Relaxed point defects in Be2TeSe (I-42d)

Each is one defect in a periodic cell, named by the atoms that it adds and removes. Nearby atoms may have rearranged, and its site needn't be the most stable one. Unless it was free, the lattice is the bulk crystal's, which may come from another functional.

One interstitial Be atom (Be49Se24Te24, charge +2), relaxed in r2SCAN+rVV10:
97
Lattice="-8.0927 -8.0927 -5.3897 8.0927 -8.0927 -5.3897 5.3951 -5.3951 10.7794" pbc="T T T"
Be 1.497 -14.815 -9.434
Te -0.012 -13.482 -8.092
Be -4.034 -11.991 -6.739
Be 1.319 -11.979 -6.742
Be 1.441 -17.26 -6.637
Te -2.695 -13.485 -5.387
Te 2.674 -13.496 -5.407
Se -5.383 -10.781 -5.398
Se -0.013 -10.791 -5.394
Se 5.409 -10.786 -5.366
Te 2.685 -8.088 -5.383
Be 1.178 -9.454 -4.06
Be -1.198 -6.74 -4.063
Be 4.203 -6.739 -4.052
Be 4.203 -17.538 -4.031
Be 1.177 -14.822 -4.028
Be -1.198 -12.139 -4.042
Be 4.07 -12.139 -4.046
Be 6.617 -12.139 -4.046
Be -4.184 -9.438 -4.043
Be 6.605 -9.356 -4.025
Te 2.682 -16.188 -2.704
Se -0.013 -13.488 -2.691
Se 5.412 -13.489 -2.725
Te -2.699 -10.791 -2.7
Te 2.673 -10.785 -2.681
Te 8.134 -10.794 -2.668
Se -5.39 -8.077 -2.703
Se -0.014 -8.101 -2.708
Se 5.391 -8.085 -2.686
Te -2.703 -5.393 -2.704
Te 2.693 -5.387 -2.705
Be 1.445 -7.015 -1.454
Be -1.349 -9.307 -1.353
Be 4.051 -9.297 -1.352
Be -1.334 -3.884 -1.441
Be 4.037 -20.067 -1.34
Be -1.36 -14.687 -1.348
Be 1.317 -12.297 -1.344
Be 6.759 -12.297 -1.263
Be -4.04 -6.888 -1.349
Be 6.742 -6.877 -1.348
Be 3.913 -14.774 -1.228
Te 5.394 -16.188 -0.003
Se 2.663 -13.475 0.02
Se 8.103 -13.499 0.011
Te -0.014 -10.794 0.005
Te 5.39 -10.791 0.003
Se -2.705 -8.103 -0.014
Se 2.702 -8.107 0.004
Se 8.079 -8.079 0.008
Te 0.039 -5.393 -0.035
Be 3.876 -17.533 1.35
Be 6.872 -14.826 1.346
Be 1.497 -9.463 1.343
Be -1.489 -6.829 1.321
Be 3.909 -6.746 1.34
Be 1.596 -4.047 1.341
Be 1.476 -14.847 1.366
Be -1.511 -12.146 1.35
Be 3.886 -12.141 1.359
Be 9.278 -12.125 1.355
Be 6.896 -9.445 1.358
Se 2.69 -16.186 2.694
Se 8.066 -16.198 2.675
Te -0.011 -13.485 2.702
Te 5.383 -13.488 2.697
Te 10.8 -13.482 2.683
Se -2.706 -10.794 2.697
Se 2.693 -10.792 2.693
Se 8.086 -10.792 2.697
Te 0.008 -8.097 2.695
Te 5.392 -8.096 2.689
Se 2.71 -5.402 2.695
Be 9.317 -14.891 3.917
Be 4.034 -14.99 4.04
Be 1.343 -11.985 4.038
Be 6.727 -11.979 4.035
Be -1.357 -9.602 4.033
Be 4.042 -9.595 4.031
Be 9.425 -9.599 4.048
Be 1.355 -6.594 4.039
Be 4.059 -4.198 4.037
Te -2.689 -13.481 5.385
Te 2.691 -13.484 5.384
Se -0.006 -10.785 5.384
Se 5.386 -10.789 5.381
Se 10.782 -10.786 5.388
Te 2.696 -8.094 5.381
Te 8.085 -8.092 5.387
Se 5.39 -5.392 5.387
Te 2.698 -2.7 5.39
Be 1.192 -9.437 6.715
Be 6.583 -9.445 6.714
Be 4.195 -6.742 6.713
Se 5.404 -8.078 8.066
Be 6.747 -6.894 9.428

One Be vacancy (Be47Se24Te24, charge -2), relaxed in r2SCAN+rVV10:
95
Lattice="-8.0927 -8.0927 -5.3897 8.0927 -8.0927 -5.3897 5.3951 -5.3951 10.7794" pbc="T T T"
Te 0.045 -16.154 -10.718
Te 0.039 -13.523 -8.136
Be 1.418 -17.372 -6.751
Be 1.288 -12.028 -6.777
Be -4.056 -11.964 -6.715
Se 0.013 -16.183 -5.401
Te -2.693 -13.484 -5.392
Te 2.689 -13.502 -5.407
Se -5.399 -10.767 -5.376
Se -0.004 -10.785 -5.382
Se 5.378 -10.81 -5.396
Te 2.7 -8.098 -5.39
Be 1.208 -14.849 -4.052
Be 4.186 -12.16 -4.064
Be 6.621 -9.42 -4.113
Be 4.224 -17.562 -4.025
Be -1.194 -12.138 -4.038
Be -4.237 -9.398 -3.974
Be 1.187 -9.441 -4.044
Be -1.219 -6.744 -4.041
Be 4.218 -6.744 -4.045
Te 2.71 -16.198 -2.689
Se 0.014 -13.492 -2.694
Se 5.399 -13.49 -2.699
Te -2.685 -10.792 -2.692
Te 2.703 -10.789 -2.701
Te 8.1 -10.777 -2.7
Se -5.397 -8.1 -2.662
Se 0.001 -8.087 -2.69
Se 5.411 -8.092 -2.707
Te -2.722 -5.407 -2.698
Te 2.704 -5.389 -2.697
Be 6.764 -12.287 -1.367
Be 4.067 -9.275 -1.367
Be -4.072 -6.97 -1.365
Be 6.784 -6.843 -1.389
Be -1.369 -3.898 -1.372
Be 4.088 -20.142 -1.3
Be -1.336 -14.682 -1.343
Be 4.063 -14.697 -1.338
Be 1.36 -12.292 -1.346
Be -1.347 -9.291 -1.338
Be 1.352 -6.886 -1.35
Se 2.715 -18.885 0.011
Te 0.011 -16.187 0.007
Te 5.397 -16.202 0.001
Se -2.682 -13.486 0.006
Se 2.703 -13.49 0.005
Se 8.092 -13.495 -0.002
Te 0.013 -10.791 0.006
Te 5.412 -10.785 -0.011
Se -2.682 -8.101 0.021
Se 2.711 -8.084 -0.009
Te 0.001 -5.38 -0.013
Be 6.895 -14.857 1.346
Be 3.908 -12.13 1.341
Be 1.517 -9.43 1.347
Be 6.92 -9.428 1.333
Be -1.485 -6.741 1.339
Be 3.901 -6.724 1.344
Be 1.505 -4.027 1.345
Be 3.924 -17.559 1.419
Be 1.49 -14.821 1.375
Be 9.3 -12.165 1.357
Be -1.492 -12.137 1.37
Se 2.683 -16.171 2.707
Se 8.084 -16.206 2.684
Te -0.003 -13.479 2.721
Te 5.394 -13.491 2.699
Te 10.792 -13.501 2.706
Se -2.682 -10.801 2.718
Se 2.719 -10.783 2.679
Se 8.1 -10.792 2.696
Te 0.014 -8.072 2.682
Te 5.408 -8.083 2.688
Se 2.706 -5.384 2.698
Be 9.432 -15.017 4.026
Be 6.746 -11.988 4.042
Be 4.052 -9.585 4.035
Be 1.364 -6.592 4.042
Be 4.028 -14.981 4.063
Be 1.323 -11.916 4.065
Be -1.28 -9.611 4.06
Be 9.461 -9.61 4.057
Be 4.061 -4.193 4.051
Te 2.676 -13.478 5.394
Se 0 -10.785 5.362
Se 5.393 -10.793 5.388
Te 2.712 -8.09 5.394
Te 2.704 -2.721 5.415
Be 1.157 -9.484 6.673
Be 6.586 -9.44 6.737
Be 4.205 -6.745 6.739
Se 5.396 -8.099 8.078
Be 6.685 -6.857 9.476
